Relaxed point defects in InGaAl2N4 (I-42m)

Each is one defect in a periodic cell, named by the atoms that it adds and removes. Nearby atoms may have rearranged, and its site needn't be the most stable one. Unless it was free, the lattice is the bulk crystal's, which may come from another functional.

One interstitial In atom (Al20Ga10In11N40, charge +2, atomic moments summing to 0.8 μB), loosely relaxed in r2SCAN:
81
Lattice="4.5638 0 9.0597 -9.1276 4.5638 0 -4.5638 -9.1276 0" pbc="T T T"
In -9.138 -4.603 0.015
Ga -11.359 -2.316 0.019
Ga -6.881 -2.276 0.025
Ga -2.25 -2.259 0.022
In -9.102 0.01 0.026
In -4.593 0.005 0.012
Ga -6.844 2.275 0.018
In -9.088 4.548 0.012
N -10.351 -5.804 1.271
In -4.561 -4.536 1.272
N -12.441 -3.356 1.265
N -7.928 -3.368 1.265
N -10.325 -1.215 1.272
N -5.8 -1.221 1.27
N -1.177 -1.201 1.268
N -7.9 1.226 1.28
N -3.363 1.193 1.252
N -5.966 -5.988 1.478
N -3.12 -3.136 1.535
Al -4.57 -7.018 2.333
Al -11.386 -4.583 2.286
Al -7.037 -4.628 2.34
Al -9.125 -2.296 2.289
Al -6.867 -0.002 2.291
Al -2.263 0.007 2.266
Al -4.6 2.23 2.272
Al -9.088 2.308 2.295
Al -2.083 -4.527 2.369
Al -4.534 -2.094 2.359
N -3.494 -5.618 3.215
N -5.621 -3.541 3.175
N -8.162 -5.703 3.335
N -10.186 -3.504 3.305
N -8.06 -1.089 3.316
N 1.093 -1.057 3.322
N -3.462 -0.968 3.341
N -5.659 1.039 3.312
N -1.063 1.001 3.34
N -0.948 -3.473 3.39
In -2.276 -6.857 4.546
Ga -9.179 -4.63 4.545
Ga -4.598 -4.589 4.501
In -6.822 -2.313 4.535
In -2.27 -2.25 4.539
Ga -4.53 0.055 4.548
In -2.292 2.252 4.541
Ga -9.069 -0.017 4.579
Ga 0.024 0.003 4.553
In -6.845 2.271 4.57
N -8.018 -3.623 5.705
N -3.573 -3.492 5.683
N -5.54 -1.095 5.712
N -3.483 -8.061 5.801
N -5.603 -5.657 5.757
N -1.087 -0.978 5.764
N -3.521 1.091 5.821
N -5.654 3.491 5.832
N -1.032 -5.63 5.867
N 1.061 -3.53 5.914
Al -2.465 -4.548 6.718
Al -9.073 -2.495 6.723
Al -6.648 -0.039 6.747
Al -4.575 -6.869 6.801
Al -6.806 -4.609 6.794
Al -4.553 -2.296 6.793
Al -0.04 -2.116 6.758
Al -2.311 0.025 6.815
Al 2.274 -0.007 6.828
Al -4.556 2.3 6.83
N -1.434 -3.173 7.588
N -7.69 -1.449 7.571
N -1.197 -7.931 7.823
N -3.348 -5.8 7.808
In 0.003 -4.595 7.796
N -5.747 -3.382 7.809
N -3.364 -1.214 7.821
N 1.208 -1.22 7.844
N -5.769 1.215 7.841
N -1.23 1.221 7.82
N -3.318 3.34 7.82
Ga -2.299 -6.883 9.054

N in place of one Ga atom (Al20Ga9In10N41, charge +2), loosely relaxed in r2SCAN:
80
Lattice="4.5638 0 9.0597 -9.1276 4.5638 0 -4.5638 -9.1276 0" pbc="T T T"
Ga -6.85 -6.88 0.001
In -9.137 -4.592 0.001
In -4.543 0.008 0.046
Ga -6.865 2.308 0.032
N -3.356 -7.924 1.236
N -7.883 -3.365 1.219
N -3.357 -3.339 1.246
N -10.335 -1.222 1.23
N -5.772 -5.855 1.282
N -10.389 -5.777 1.322
N -5.799 -1.2 1.256
N -1.229 -1.204 1.253
N -3.294 1.214 1.33
N -7.929 1.291 1.319
Al -2.281 -4.566 2.246
Al -9.108 -2.289 2.242
Al -4.494 -6.866 2.291
Al -6.83 -4.58 2.264
Al -11.425 -4.498 2.298
Al -4.584 -2.282 2.264
Al -0.085 -2.26 2.306
Al -2.274 -0.066 2.319
Al -6.863 0.014 2.284
Al -4.564 2.283 2.306
N -8.029 -5.649 3.295
N -3.492 -5.622 3.279
N -10.164 -3.509 3.277
N -5.627 -3.507 3.271
N -1.08 -3.51 3.288
N -8.07 -1.072 3.271
N -3.528 -1.063 3.297
N -5.652 1.082 3.302
N 0.856 -0.859 3.56
N -0.858 0.86 3.557
In -2.292 -6.872 4.49
Ga -9.101 -4.571 4.532
Ga -4.551 -4.535 4.516
In -6.844 -2.283 4.531
In -2.272 -2.259 4.51
Ga -9.14 -0.03 4.515
Ga -4.584 0.007 4.547
N -0.002 0 4.535
In -6.814 -6.852 4.556
In -6.876 2.288 4.556
N -0.861 -0.852 5.506
N 0.858 0.859 5.498
N -1.095 -5.657 5.759
N -5.612 -5.599 5.768
N -8.066 -3.507 5.782
N -3.478 -3.473 5.769
N 1.051 -3.531 5.767
N -5.627 -1.058 5.789
N -3.503 1.082 5.769
N -5.62 3.491 5.76
Al 2.251 -0.081 6.741
Al -4.632 -6.851 6.764
Al -0.021 -6.863 6.772
Al -2.288 -4.57 6.771
Al -6.838 -4.547 6.796
Al -4.547 -2.262 6.788
Al 0.061 -2.281 6.758
Al -6.853 -0.019 6.803
Al -2.258 0.091 6.766
Al -4.565 2.284 6.797
N -1.298 -7.935 7.736
N -1.213 -3.31 7.748
N -3.35 -5.845 7.767
N -5.759 -3.34 7.808
N -7.938 -1.24 7.804
N -3.273 -1.184 7.754
N 1.203 -1.217 7.805
N -5.789 1.22 7.808
N -1.206 1.233 7.838
N -3.336 3.347 7.805
Ga -6.84 -2.28 9.041
Ga -2.264 -2.268 9.04
In 4.535 0.003 9.016
In -0.015 -4.569 9.056
Ga 2.273 -2.292 9.058
In -4.536 0.022 9.058

N in place of one Ga atom (Al20Ga9In10N41, charge -2), loosely relaxed in r2SCAN:
80
Lattice="4.5638 0 9.0597 -9.1276 4.5638 0 -4.5638 -9.1276 0" pbc="T T T"
Ga -6.856 -6.857 0.012
In -4.563 -4.611 0.029
In -9.124 -4.549 0.019
Ga -6.858 -2.285 0.024
In -9.152 0.029 0.029
Ga -6.867 2.311 0.039
N -1.27 -1.262 1.076
N -12.412 -3.301 1.171
N -10.35 -5.762 1.292
N -5.778 -5.829 1.296
N -7.904 -3.356 1.303
N -3.345 -3.359 1.25
N -10.351 -1.213 1.266
N -5.802 -1.202 1.277
N -3.37 1.206 1.253
N -7.947 1.258 1.281
Al -4.487 -6.867 2.229
Al -11.393 -4.484 2.228
Al -0.121 -2.224 2.219
Al -2.287 -0.092 2.161
Al -6.834 -4.598 2.304
Al -2.285 -4.56 2.295
Al -9.129 -2.272 2.291
Al -4.562 -2.28 2.271
Al -6.87 0.041 2.287
Al -4.566 2.276 2.299
N -0.895 0.844 3.049
N 0.91 -0.889 3.08
N -8.005 -5.699 3.329
N -3.485 -5.647 3.283
N -10.167 -3.501 3.295
N -5.609 -3.514 3.281
N -1.078 -3.484 3.275
N -8.073 -1.046 3.289
N -3.515 -1.045 3.257
N -5.693 1.127 3.322
N -0.416 -0.448 3.525
Ga -9.105 -4.602 4.537
Ga -4.521 -4.556 4.545
Ga -0.031 -4.543 4.53
In -6.839 -2.283 4.517
Ga -4.573 0.035 4.513
In -2.086 2.101 4.511
In -7.012 2.462 4.516
In -2.344 -6.926 4.595
In -2.125 -2.088 4.559
N -5.602 -5.632 5.78
N -1.061 -5.617 5.777
N -8.057 -3.503 5.777
N -3.469 -3.474 5.76
N 1.037 -3.471 5.772
N -5.619 -1.057 5.759
N -3.487 1.059 5.778
N -5.636 3.518 5.794
N -3.474 -8.021 5.913
N -1.165 -1.13 6.088
Al -6.849 0.016 6.743
Al -4.549 -6.865 6.82
Al -0.005 -6.838 6.78
Al -6.832 -4.581 6.774
Al -2.284 -4.552 6.796
Al -4.537 -2.277 6.774
Al -0.044 -2.284 6.849
Al 2.247 0.025 6.81
Al -4.56 2.287 6.765
Al -2.302 -0.006 6.87
N -1.194 -7.886 7.832
N -5.767 -3.349 7.783
N -7.892 -1.204 7.777
N 1.216 -1.24 7.819
N -5.777 1.196 7.761
N -3.338 3.346 7.797
N -3.343 -5.754 7.852
N -1.228 -3.404 7.892
N -3.415 -1.225 7.888
N -1.258 1.265 7.869
In -9.114 -4.555 9.043
Ga 2.251 -2.332 8.983
Ga -6.802 -2.249 9.007
In -0.025 -0.01 9.025

N in place of one Ga atom (Al20Ga9In10N41, charge +1, atomic moments summing to 0.7 μB), loosely relaxed in r2SCAN:
80
Lattice="4.5638 0 9.0597 -9.1276 4.5638 0 -4.5638 -9.1276 0" pbc="T T T"
In -9.155 -4.593 0.004
Ga -2.248 -2.31 0.026
In -9.083 0.013 0.017
In -4.565 -0.015 0.007
Ga -6.871 2.309 0.041
N -3.357 -7.897 1.246
N -5.806 -5.758 1.189
N -7.917 -3.343 1.214
N -10.338 -1.215 1.238
N -3.389 1.248 1.229
N -10.428 -5.752 1.33
N -3.345 -3.346 1.252
N -5.803 -1.213 1.252
N -1.221 -1.203 1.267
N -7.929 1.293 1.339
Al -4.594 -6.824 2.231
Al -6.854 -4.558 2.24
Al -2.303 0.034 2.249
Al -2.286 -4.57 2.263
Al -11.462 -4.481 2.341
Al -9.128 -2.284 2.257
Al -4.57 -2.28 2.261
Al -6.857 0.009 2.288
Al -4.587 2.302 2.282
Al -0.078 -2.237 2.352
N -1.125 1.134 3.16
N -8.073 -5.608 3.263
N -3.514 -5.628 3.266
N -10.189 -3.489 3.301
N -5.632 -3.501 3.26
N -1.077 -3.512 3.307
N -8.072 -1.072 3.278
N -3.507 -1.047 3.268
N -5.636 1.07 3.294
N 0.893 -0.896 3.668
In -6.816 -6.851 4.476
In -2.357 -6.897 4.511
Ga -9.112 -4.569 4.53
Ga -4.557 -4.539 4.507
In -6.842 -2.285 4.53
In -2.241 -2.213 4.509
Ga -9.143 -0.038 4.534
Ga -4.559 0.004 4.532
In -6.835 2.254 4.579
N 0.15 -0.153 4.782
N -0.769 -0.94 5.628
N 0.933 0.764 5.626
N -3.47 -3.46 5.746
N -1.11 -5.674 5.76
N -5.615 -5.62 5.753
N 1.074 -3.561 5.786
N -8.064 -3.508 5.781
N -5.61 -1.064 5.777
N -3.469 1.066 5.756
N -5.588 3.471 5.784
Al -4.634 -6.872 6.761
Al -0.018 -6.867 6.778
Al -6.835 -4.562 6.784
Al -2.296 -4.567 6.759
Al -4.54 -2.269 6.78
Al 0.086 -2.321 6.796
Al 2.305 -0.106 6.8
Al -6.825 -0.035 6.807
Al -2.237 0.066 6.764
Al -4.527 2.263 6.797
N -3.375 -5.827 7.739
N -1.219 -3.319 7.746
N -1.272 -7.934 7.765
N -5.761 -3.341 7.795
N 1.239 -1.258 7.837
N -7.918 -1.246 7.798
N -3.274 -1.191 7.756
N -5.758 1.202 7.813
N -1.225 1.231 7.833
N -3.329 3.346 7.812
In -0.009 -9.123 9.049
Ga -2.31 -6.85 9.033
In 0.004 -4.551 9.028
Ga -6.838 -2.287 9.05
Ga -2.272 -2.281 9.04

N in place of one Ga atom (Al20Ga9In10N41, charge -1, atomic moments summing to 0.7 μB), loosely relaxed in r2SCAN:
80
Lattice="4.5638 0 9.0597 -9.1276 4.5638 0 -4.5638 -9.1276 0" pbc="T T T"
Ga -6.849 -6.852 0.005
In -9.124 -4.55 0.016
In -4.562 -4.595 0.019
Ga -6.855 -2.284 0.026
In -9.144 0.019 0.013
Ga -6.861 2.305 0.022
N -1.255 -1.245 1.146
N -12.419 -3.309 1.166
N -10.363 -5.762 1.292
N -5.77 -5.829 1.294
N -7.903 -3.357 1.299
N -3.343 -3.354 1.257
N -10.348 -1.216 1.258
N -5.8 -1.202 1.278
N -3.364 1.218 1.258
N -7.933 1.252 1.273
Al -4.46 -6.842 2.213
Al -11.382 -4.463 2.216
Al -0.097 -2.28 2.212
Al -2.32 -0.072 2.178
Al -6.829 -4.593 2.296
Al -2.279 -4.562 2.288
Al -9.125 -2.271 2.286
Al -4.567 -2.282 2.273
Al -6.868 0.03 2.286
Al -4.572 2.282 2.296
N 0.903 -0.868 3.123
N -0.881 0.881 3.103
N -8.003 -5.697 3.321
N -3.477 -5.644 3.284
N -10.168 -3.502 3.293
N -5.612 -3.514 3.284
N -1.077 -3.483 3.281
N -8.076 -1.046 3.292
N -3.517 -1.047 3.268
N -5.696 1.129 3.318
N -0.389 -0.396 3.554
Ga -9.106 -4.595 4.535
Ga -4.528 -4.564 4.538
Ga -0.03 -4.55 4.538
In -6.844 -2.283 4.521
Ga -4.585 0.027 4.521
In -2.139 2.126 4.528
In -6.997 2.42 4.533
In -2.334 -6.917 4.599
In -2.191 -2.157 4.575
N -5.607 -5.65 5.763
N -1.061 -5.616 5.783
N -8.06 -3.508 5.777
N -3.488 -3.492 5.77
N 1.035 -3.472 5.777
N -5.625 -1.057 5.767
N -3.492 1.051 5.776
N -5.648 3.514 5.776
N -3.473 -8.026 5.896
N -1.138 -1.112 5.991
Al -4.542 -6.871 6.812
Al -0.004 -6.84 6.782
Al -6.834 -4.586 6.769
Al -2.285 -4.556 6.802
Al -4.545 -2.279 6.78
Al -0.043 -2.268 6.835
Al -6.851 0.017 6.757
Al -2.285 -0.015 6.845
Al 2.244 0.027 6.806
Al -4.568 2.283 6.764
N -1.195 -7.894 7.83
N -5.77 -3.358 7.78
N -7.896 -1.205 7.78
N 1.22 -1.238 7.826
N -5.782 1.209 7.776
N -3.343 3.339 7.79
N -3.344 -5.758 7.851
N -1.228 -3.385 7.877
N -3.393 -1.226 7.869
N -1.251 1.254 7.855
In -9.116 -4.562 9.034
Ga -6.802 -2.251 9
Ga 2.258 -2.316 9.013
In -0.022 -0.008 9.032

N in place of one Al atom (Al19Ga10In10N41, charge +2), loosely relaxed in r2SCAN:
80
Lattice="4.5638 0 9.0597 -9.1276 4.5638 0 -4.5638 -9.1276 0" pbc="T T T"
In -4.583 -9.112 0.019
Ga -6.806 -6.907 0.016
In -9.125 -4.564 0.026
Ga -6.822 -2.295 0.006
In -4.568 -0.003 0
Ga -6.865 2.284 0.02
N -3.339 -3.353 1.241
N -10.334 -1.255 1.241
N -1.227 -1.217 1.247
N -10.407 -5.733 1.27
N -7.84 -3.398 1.265
N -5.771 -1.224 1.256
N -7.923 1.21 1.26
N -3.35 1.253 1.252
N -3.568 -7.712 1.408
N -5.537 -5.986 1.42
Al -2.3 -4.607 2.185
Al -2.264 0.038 2.195
N -4.561 -6.841 2.27
Al -6.796 -4.587 2.33
Al -11.456 -4.546 2.332
Al -9.097 -2.31 2.263
Al -4.532 -2.259 2.259
Al -0.035 -2.314 2.26
Al -6.844 -0.005 2.261
Al -4.588 2.305 2.27
N -5.422 -7.82 3.104
N -3.705 -5.867 3.107
N -8.048 -5.629 3.276
N -1.124 -3.566 3.262
N -10.193 -3.509 3.269
N -5.581 -3.5 3.277
N -8.059 -1.078 3.267
N 1.019 -1.071 3.278
N -3.443 -1.009 3.267
N -5.625 1.065 3.268
In -2.303 -6.874 4.503
In -6.817 -6.822 4.524
Ga -9.12 -4.566 4.53
Ga -4.62 -4.596 4.529
In -6.831 -2.272 4.525
In -2.285 -2.287 4.523
Ga -9.134 -0.021 4.507
Ga -4.551 0.017 4.519
Ga 0.058 0.036 4.524
In -6.849 2.27 4.524
N -1.092 -5.643 5.74
N -1.057 -1.024 5.736
N -3.499 -8.05 5.796
N -5.62 -5.629 5.815
N -3.507 -3.551 5.753
N -8.056 -3.504 5.766
N 1.045 -3.511 5.759
N -5.603 -1.059 5.772
N -3.472 1.082 5.76
N -5.626 3.505 5.768
Al -4.553 -6.844 6.837
Al -6.86 -4.556 6.814
Al -2.276 -4.583 6.795
Al -9.135 -2.291 6.76
Al -4.569 -2.295 6.794
Al 0.003 -2.281 6.777
Al -6.841 0.005 6.768
Al -2.274 0.009 6.793
Al 2.286 -0.011 6.792
Al -4.562 2.295 6.79
N -1.208 -7.914 7.799
N -1.209 -3.369 7.812
N -7.922 -1.219 7.777
N -3.321 -1.248 7.796
N 1.219 -1.223 7.8
N -5.776 1.212 7.795
N -1.225 1.231 7.83
N -3.354 3.366 7.839
N -3.297 -5.79 7.869
N -5.816 -3.344 7.854
Ga 2.285 -2.287 9.036
In -4.545 -0.013 9.04
In 0.026 -4.58 9.058
Ga -6.879 -2.217 9.057

N in place of one Al atom (Al19Ga10In10N41, charge -2), loosely relaxed in r2SCAN:
80
Lattice="4.5638 0 9.0597 -9.1276 4.5638 0 -4.5638 -9.1276 0" pbc="T T T"
Ga -6.846 -2.326 0.005
In -4.563 -8.926 0.18
In -4.583 -4.739 0.198
N -11.988 -3.597 0.985
N -3.343 -3.331 1.24
N -10.283 -1.173 1.235
N -1.232 -1.229 1.236
N -3.468 1.144 1.202
N -7.877 1.244 1.239
N -10.269 -5.883 1.255
N -7.907 -3.388 1.253
N -5.817 -1.239 1.257
N -5.974 -6.025 1.401
N -5.371 -7.333 1.862
Al -11.292 -4.605 2.24
Al -2.354 -0.011 2.173
Al -9.097 2.326 2.229
Al -6.9 -4.617 2.336
Al -2.225 -4.52 2.268
Al -9.122 -2.285 2.262
Al -4.587 -2.308 2.261
Al -6.856 0.002 2.267
Al -4.562 2.223 2.28
N 1.085 -1.015 3.248
N -1.249 1.149 3.155
N -8.126 -5.651 3.332
N -10.144 -3.503 3.3
N -5.661 -3.514 3.283
N -0.973 -3.449 3.257
N -8.06 -1.065 3.281
N -3.532 -1.079 3.266
N -5.65 1.045 3.304
N -3.355 -5.405 3.359
In -2.322 -6.802 4.427
Ga 0.001 0.098 4.43
Ga -0.006 -4.567 4.525
Ga -4.512 -4.54 4.523
In -2.253 -2.285 4.482
Ga -4.568 0.004 4.53
In -6.87 2.3 4.533
In -6.842 -6.797 4.562
Ga -9.144 -4.546 4.57
In -6.847 -2.278 4.551
N -3.503 -8.036 5.743
N -1.042 -1.028 5.731
N -5.618 -5.578 5.782
N -1.053 -5.625 5.779
N -8.074 -3.484 5.804
N -3.447 -3.45 5.793
N 1.059 -3.503 5.781
N -5.624 -1.039 5.791
N -3.514 1.073 5.777
N -5.649 3.512 5.791
Al -4.566 -6.819 6.76
Al -0.025 -6.834 6.808
Al -2.267 -4.568 6.796
Al -6.851 -4.531 6.824
Al -4.511 -2.252 6.766
Al -0.008 -2.301 6.798
Al -6.865 0.004 6.815
Al -2.272 0.019 6.756
Al 2.267 0.022 6.786
Al -4.569 2.317 6.813
N -5.706 -3.302 7.711
N -1.255 -7.893 7.806
N -3.369 -5.768 7.788
N -7.919 -1.218 7.835
N -3.295 -1.206 7.801
N 1.203 -1.216 7.786
N -5.788 1.226 7.799
N -1.233 1.244 7.761
N -3.372 3.375 7.81
N -1.181 -3.405 7.871
Ga -2.406 -6.912 9.037
Ga -6.752 -2.263 9.023
Ga 2.273 -2.275 9.043
In -4.524 0.033 9.038
In -0.09 -0.036 9.008
Ga -2.285 2.331 9.035
In -4.633 -4.555 9.053

N in place of one Al atom (Al19Ga10In10N41, charge -4), loosely relaxed in r2SCAN:
80
Lattice="4.5638 0 9.0597 -9.1276 4.5638 0 -4.5638 -9.1276 0" pbc="T T T"
Ga -2.237 -2.25 0.03
In -4.514 -8.954 0.104
In -4.56 -4.785 0.222
N -12.123 -3.477 1.099
N -3.497 1.175 1.121
N -10.299 -5.825 1.22
N -7.967 -3.335 1.229
N -3.334 -3.327 1.225
N -5.865 -1.243 1.194
N -1.171 -1.164 1.226
N -10.296 -1.143 1.235
N -7.874 1.269 1.222
N -6.091 -5.9 1.265
N -5.784 -7.042 2.175
Al -4.633 -2.314 2.213
Al -6.851 0.014 2.237
Al -2.161 0.247 2.186
Al -4.573 2.248 2.235
Al -11.312 -4.566 2.252
Al -6.976 -4.582 2.284
Al -2.21 -4.46 2.287
Al -9.144 -2.248 2.257
Al -9.066 2.383 2.251
N -5.701 -3.538 3.23
N -3.688 -1.1 3.175
N -8.156 -5.642 3.302
N -10.145 -3.476 3.304
N -0.964 -3.373 3.268
N -8.069 -1.033 3.27
N -5.649 1.059 3.26
N -7.958 3.522 3.3
N -3.302 -5.363 3.376
N -1.528 0.199 3.9
In -6.607 -6.898 4.254
In -2.355 -6.82 4.432
In -2.224 -2.028 4.423
Ga -4.495 -4.499 4.492
Ga -0.023 -4.522 4.524
In -6.83 -2.261 4.515
Ga -4.522 0.017 4.488
Ga -9.128 -4.565 4.551
In -6.811 2.257 4.559
Ga 0.075 -0.142 4.68
N -5.617 -5.602 5.696
N -3.424 -3.394 5.745
N -3.521 1.107 5.75
N -3.466 -8.061 5.799
N -1.044 -5.624 5.763
N -8.066 -3.476 5.774
N 1.097 -3.538 5.805
N -5.624 -1.041 5.771
N -5.627 3.517 5.802
N -0.967 -1.211 6.027
Al -4.595 -6.823 6.716
Al -6.835 -4.563 6.747
Al -2.265 -4.537 6.748
Al -4.516 -2.252 6.735
Al -2.261 0.015 6.694
Al -0.001 -6.819 6.792
Al -6.822 -0.01 6.819
Al 2.303 0.001 6.818
Al -4.526 2.299 6.777
Al 0.047 -2.412 6.922
N -3.394 -5.753 7.702
N -5.727 -3.32 7.7
N -1.242 1.253 7.735
N -1.222 -7.884 7.803
N -7.885 -1.226 7.825
N -3.327 -1.207 7.779
N 1.269 -1.244 7.829
N -5.766 1.239 7.807
N -3.352 3.392 7.784
N -1.175 -3.486 7.926
Ga -2.433 -6.875 8.959
In -4.603 -4.558 9.011
Ga -6.757 -2.278 9.037
Ga -2.304 -2.33 9.013
In -0.09 -0.057 8.968
In -4.509 0.035 9.026
Ga -2.276 2.335 9.006

N in place of one Al atom (Al19Ga10In10N41, charge +1, atomic moments summing to 0.8 μB), loosely relaxed in r2SCAN:
80
Lattice="4.5638 0 9.0597 -9.1276 4.5638 0 -4.5638 -9.1276 0" pbc="T T T"
In -9.118 -4.554 0.01
Ga -11.445 -2.231 0.027
In -4.558 0.002 0.002
Ga -6.858 2.281 0.021
In -4.576 -9.076 0.051
N -5.946 -5.638 1.115
N -3.341 -3.36 1.246
N -7.936 -3.288 1.242
N -10.352 -1.236 1.248
N -5.775 -1.226 1.248
N -3.329 1.24 1.246
N -10.372 -5.759 1.262
N -1.198 -1.23 1.253
N -7.915 1.199 1.258
N -3.456 -7.811 1.511
Al -2.322 -4.625 2.2
Al -6.869 -4.521 2.225
Al -2.23 0.036 2.183
Al -9.133 -2.275 2.276
Al -4.536 -2.265 2.253
Al -6.839 -0.012 2.265
Al -9.145 2.233 2.273
Al -4.561 2.293 2.261
N -4.329 -7.052 2.428
Al -11.389 -4.603 2.363
N -5.307 -7.899 3.155
N -3.636 -5.955 3.156
N -8.063 -5.609 3.265
N -1.123 -3.577 3.27
N -10.172 -3.512 3.303
N -5.601 -3.502 3.256
N -8.064 -1.065 3.284
N 1.062 -1.118 3.299
N -3.431 -1.008 3.254
N -5.612 1.057 3.265
In -6.789 -6.819 4.44
Ga -4.643 -4.627 4.493
In -6.832 -2.282 4.523
In -2.288 -2.292 4.519
Ga -9.13 -0.014 4.529
Ga -4.537 0.013 4.514
In -2.256 -6.896 4.579
Ga -9.102 -4.575 4.551
Ga 0.09 -0.016 4.552
In -6.815 2.246 4.555
N -3.537 -3.551 5.716
N -1.059 -1.034 5.738
N -3.454 1.099 5.732
N -3.492 -8.077 5.822
N -5.655 -5.639 5.783
N -1.07 -5.628 5.779
N -8.059 -3.493 5.785
N 1.054 -3.512 5.779
N -5.611 -1.051 5.766
N -5.614 3.504 5.792
Al -4.589 -6.851 6.804
Al 0.002 -6.845 6.8
Al -6.863 -4.559 6.812
Al -2.304 -4.565 6.78
Al -4.584 -2.296 6.779
Al -0.002 -2.277 6.78
Al -6.841 -0.001 6.792
Al -2.279 0.011 6.777
Al 2.3 -0.015 6.825
Al -4.539 2.297 6.796
N -1.214 -7.9 7.821
N -3.386 -5.775 7.77
N -5.828 -3.337 7.849
N -1.242 -3.319 7.759
N -7.916 -1.214 7.814
N -3.344 -1.23 7.767
N 1.224 -1.234 7.815
N -5.762 1.215 7.796
N -1.237 1.219 7.824
N -3.353 3.378 7.858
Ga -2.299 -6.803 9.035
Ga -2.279 -2.277 9.041
In -4.55 -0.019 9.044
In -0.043 -4.556 9.05
Ga 2.295 -2.3 9.051

N in place of one Al atom (Al19Ga10In10N41, charge -1, atomic moments summing to 0.7 μB), loosely relaxed in r2SCAN:
80
Lattice="4.5638 0 9.0597 -9.1276 4.5638 0 -4.5638 -9.1276 0" pbc="T T T"
Ga -6.837 -2.314 0.008
In -4.539 -9.015 0.089
In -4.559 -4.716 0.15
N -12.152 -3.508 1.082
N -10.289 -5.85 1.244
N -3.35 -3.337 1.241
N -10.294 -1.186 1.234
N -1.234 -1.219 1.232
N -7.88 1.242 1.237
N -3.437 1.167 1.21
N -7.891 -3.385 1.258
N -5.805 -1.23 1.259
N -5.922 -5.994 1.431
N -5.419 -7.303 1.862
Al -11.323 -4.582 2.231
Al -2.369 -0.043 2.182
Al -9.102 2.318 2.229
Al -2.232 -4.532 2.273
Al -9.121 -2.282 2.261
Al -4.586 -2.303 2.264
Al -6.856 0.003 2.265
Al -4.574 2.243 2.275
Al -6.9 -4.587 2.365
N -1.22 1.2 3.131
N 1.078 -1.022 3.245
N -8.124 -5.644 3.323
N -10.151 -3.503 3.288
N -5.651 -3.505 3.291
N -0.983 -3.453 3.255
N -8.06 -1.064 3.278
N -3.525 -1.077 3.277
N -5.645 1.05 3.295
N -3.373 -5.423 3.352
In -2.316 -6.799 4.424
Ga 0.026 0.063 4.444
Ga -0.005 -4.567 4.522
Ga -4.505 -4.54 4.525
In -2.26 -2.301 4.495
Ga -4.573 0.004 4.533
In -6.867 2.294 4.529
In -6.855 -6.776 4.572
Ga -9.151 -4.542 4.563
In -6.848 -2.27 4.552
N -3.511 -8.035 5.732
N -1.047 -1.025 5.724
N -5.608 -5.582 5.784
N -1.049 -5.629 5.778
N -8.069 -3.492 5.798
N -3.454 -3.459 5.808
N 1.059 -3.503 5.78
N -5.621 -1.045 5.795
N -3.507 1.071 5.769
N -5.648 3.51 5.786
Al -4.564 -6.824 6.764
Al -0.015 -6.839 6.799
Al -2.259 -4.57 6.795
Al -6.842 -4.537 6.813
Al -4.52 -2.259 6.783
Al -0.003 -2.298 6.794
Al -6.861 0.002 6.812
Al -2.273 0.016 6.762
Al 2.263 0.017 6.776
Al -4.571 2.306 6.803
N -5.719 -3.32 7.745
N -1.245 -7.904 7.802
N -3.352 -5.776 7.797
N -7.91 -1.231 7.83
N -3.296 -1.209 7.805
N 1.205 -1.213 7.786
N -5.787 1.225 7.801
N -1.224 1.238 7.767
N -3.355 3.357 7.794
N -1.18 -3.402 7.872
Ga -2.384 -6.918 9.016
Ga -6.773 -2.289 9.046
Ga 2.268 -2.278 9.04
In -4.532 0.022 9.043
In -0.073 -0.03 9.016
Ga -2.279 2.313 9.035
In -4.596 -4.558 9.054

N in place of one Al atom (Al19Ga10In10N41, charge -3, atomic moments summing to 0.7 μB), loosely relaxed in r2SCAN:
80
Lattice="4.5638 0 9.0597 -9.1276 4.5638 0 -4.5638 -9.1276 0" pbc="T T T"
In -4.536 -8.997 0.123
In -4.538 -4.668 0.072
N -6.068 -5.661 1.144
N -12.151 -3.502 1.116
N -10.28 -5.848 1.232
N -7.986 -3.291 1.228
N -3.349 -3.335 1.222
N -5.832 -1.234 1.209
N -1.196 -1.242 1.218
N -10.325 -1.149 1.24
N -7.873 1.245 1.232
N -3.365 1.169 1.219
N -5.635 -6.672 2.063
Al -4.64 -2.339 2.226
Al -2.329 -0.094 2.247
Al -11.315 -4.588 2.256
Al -6.983 -4.503 2.288
Al -2.237 -4.486 2.288
Al -9.164 -2.238 2.264
Al -6.847 0.004 2.251
Al -4.549 2.244 2.257
Al -9.07 2.335 2.257
N -3.65 -1.161 3.217
N -8.132 -5.631 3.283
N -10.148 -3.489 3.305
N -5.702 -3.518 3.258
N -0.983 -3.406 3.278
N -8.072 -1.038 3.281
N -5.621 1.039 3.268
N -7.972 3.493 3.292
N -3.324 -5.381 3.391
N -1.446 0.379 3.714
In -6.602 -6.846 4.23
In -2.351 -6.83 4.441
Ga -4.518 -4.519 4.506
Ga -0.026 -4.542 4.538
In -6.846 -2.261 4.538
In -2.237 -2.14 4.491
Ga -4.509 0.012 4.513
Ga -9.127 -4.572 4.551
Ga 0.053 -0.109 4.612
In -6.809 2.25 4.552
N -5.624 -5.616 5.718
N -3.489 1.1 5.747
N -3.48 -8.072 5.785
N -1.052 -5.635 5.78
N -8.068 -3.493 5.783
N 1.085 -3.527 5.803
N -3.456 -3.424 5.773
N -5.617 -1.045 5.769
N -5.622 3.504 5.799
N -0.997 -1.158 5.944
Al -4.59 -6.836 6.73
Al -2.266 0.024 6.73
Al -0.003 -6.839 6.793
Al -6.841 -4.576 6.767
Al -2.282 -4.555 6.76
Al -4.53 -2.257 6.76
Al -6.823 -0.013 6.803
Al 2.299 -0.003 6.804
Al -4.515 2.287 6.774
Al 0.024 -2.358 6.87
N -3.392 -5.775 7.736
N -5.74 -3.327 7.72
N -1.217 -7.904 7.813
N -7.882 -1.238 7.811
N -3.33 -1.198 7.786
N 1.249 -1.234 7.821
N -5.766 1.222 7.791
N -1.219 1.236 7.774
N -3.354 3.37 7.804
N -1.204 -3.42 7.869
Ga -2.374 -6.873 8.973
In -4.602 -4.555 9.025
Ga -2.308 -2.301 9.024
Ga 2.314 -2.289 9.047
In -4.527 0.024 9.04
In -0.038 -0.022 9.018
Ga -2.273 2.32 9.026
Ga -6.782 -2.294 9.054
